Relaxed structures from a DFT study of La in place of Hf at the 180° domain wall on (010) in polar orthorhombic (Pca21) Hf0.5Zr0.5O2

They can include metastable forms and reference structures, such as a clean host or a free molecule. Learned potentials proposed many of the starting structures, and made any amorphous part.

The defect with the wall at one place (Hf27LaO112Zr28, charge -1), relaxed in r2SCAN+rVV10:
168
Lattice="5.0325 5.3034 0 -5.0325 5.3034 0 0.0008 0.0001 35.5588" pbc="T T T"
O -1.208 1.384 0.221
O -3.74 6.568 0.225
O 1.293 6.567 0.225
O -1.208 6.688 0.221
Hf 0.075 2.829 1.167
Zr -2.443 5.123 1.172
Zr 2.59 5.123 1.172
Hf 0.075 8.132 1.167
O -3.092 3.305 2.131
O 1.94 3.305 2.131
O -0.567 4.594 2.159
O -0.567 9.898 2.159
O -0.555 1.942 2.892
O -3.084 5.96 2.916
O 1.949 5.96 2.916
O -0.556 7.246 2.891
Hf 0.099 0.169 3.884
Hf 0.1 5.473 3.884
Zr -2.416 7.781 3.878
Zr 2.616 7.781 3.878
O -1.151 3.874 4.86
O -3.682 4.073 4.858
O 1.35 4.072 4.859
O -1.151 9.178 4.859
O -1.157 1.221 5.248
O 1.344 1.423 5.25
O -1.158 6.524 5.247
O 1.344 6.726 5.249
Hf 0.093 2.818 6.242
Zr -2.423 5.132 6.249
Zr 2.61 5.133 6.25
Hf 0.093 8.121 6.242
O -3.119 3.324 7.215
O 1.914 3.325 7.216
O -0.594 4.575 7.244
O -0.591 9.88 7.241
O -0.599 1.921 7.926
O -0.601 7.223 7.925
O -3.129 5.979 7.952
O 1.905 5.98 7.951
Hf 0.085 0.164 8.955
Hf 0.086 5.468 8.957
Zr -2.431 7.784 8.951
Zr 2.603 7.788 8.951
O -1.157 3.867 9.931
O -3.686 4.081 9.922
O 1.345 4.081 9.925
O -1.157 9.169 9.92
O 1.329 1.424 10.31
O -1.174 6.516 10.302
O 3.859 6.523 10.301
O 1.329 6.731 10.304
Hf 0.084 2.816 11.318
Zr -2.435 5.132 11.331
Zr 2.607 5.133 11.326
Hf 0.084 8.124 11.316
O -3.125 3.316 12.275
O 1.908 3.322 12.273
O -0.606 4.571 12.317
O -0.581 9.898 12.28
O -0.606 1.919 12.994
O -3.142 5.962 13.035
O 1.882 5.982 13.018
O -0.627 7.209 12.974
Hf 0.054 0.15 14.048
Hf 0.065 5.485 14.023
Zr -2.468 7.777 14.023
Zr 2.595 7.79 14.03
O -1.195 9.172 14.871
O -1.183 3.893 15.009
O -3.708 4.052 15.008
O 1.311 4.067 14.978
O 1.309 1.404 15.416
O 3.826 6.543 15.355
O -1.181 6.562 15.385
O 1.317 6.733 15.38
Hf 0.08 2.847 16.401
Zr -2.407 5.134 16.406
Zr 2.538 5.131 16.384
Hf 0.06 8.134 16.374
O 4.337 4.576 17.13
O -0.524 4.678 17.341
O 1.886 3.341 17.401
O -3.216 3.443 17.467
O -0.708 2.086 18.046
O -2.843 6.06 18.124
O 1.959 5.987 18.161
O -0.481 7.352 18.191
La -4.933 5.373 19.07
Hf 0.098 5.479 19.141
Zr -2.397 7.794 19.171
Zr 2.592 7.792 19.18
O -1.116 3.917 20.116
O 1.356 4.08 20.149
O -3.588 3.942 20.306
O -1.208 9.065 20.33
O -1.119 6.496 20.545
O 1.336 6.662 20.558
O -3.599 6.772 20.623
O -1.214 1.357 20.679
Hf 0.104 2.824 21.523
Zr -2.379 5.131 21.557
Zr 2.623 5.127 21.56
Hf 0.135 8.075 21.579
O -3.072 3.306 22.605
O 1.929 3.341 22.571
O -0.549 4.592 22.552
O -0.528 9.902 22.564
O -0.516 1.958 23.327
O -3.058 5.95 23.336
O 1.952 5.958 23.329
O -0.564 7.231 23.308
Hf 0.107 0.174 24.261
Hf 0.099 5.472 24.274
Zr -2.435 7.773 24.258
Zr 2.63 7.767 24.278
O -1.179 9.327 25.24
O -3.707 3.919 25.26
O 1.32 3.923 25.256
O -1.175 4.03 25.251
O -1.142 1.247 25.696
O -1.147 6.559 25.687
O -3.677 6.692 25.684
O 1.35 6.682 25.68
Hf 0.065 2.824 26.61
Zr -2.453 5.123 26.609
Zr 2.585 5.117 26.608
Hf 0.062 8.128 26.601
O -1.802 3.303 27.592
O -4.331 4.589 27.625
O 0.705 4.587 27.626
O -1.802 8.606 27.592
O 0.682 1.943 28.359
O -1.825 5.953 28.384
O 3.207 5.953 28.384
O 0.68 7.246 28.354
Hf 0.026 0.168 29.324
Hf 0.027 5.472 29.323
Zr -2.489 7.776 29.316
Zr 2.542 7.775 29.314
O 1.284 3.878 30.318
O -1.218 4.062 30.314
O 3.815 4.061 30.315
O 1.284 9.182 30.318
O -1.23 1.412 30.72
O -3.76 6.529 30.718
O 1.272 6.529 30.717
O -1.229 6.716 30.72
Hf 0.024 2.82 31.676
Zr -2.491 5.127 31.68
Zr 2.54 5.127 31.681
Hf 0.025 8.124 31.676
O -1.828 3.307 32.651
O -4.357 4.593 32.676
O 0.675 4.593 32.676
O -1.828 8.611 32.651
O 0.681 1.945 33.413
O -1.826 5.954 33.441
O 3.207 5.953 33.441
O 0.682 7.248 33.412
Hf 0.042 0.177 34.393
Hf 0.042 5.48 34.393
Zr -2.473 7.773 34.388
Zr 2.56 7.773 34.388
O -1.177 3.917 35.345
O -3.709 4.035 35.348
O 1.324 4.035 35.348
O -1.177 9.22 35.345
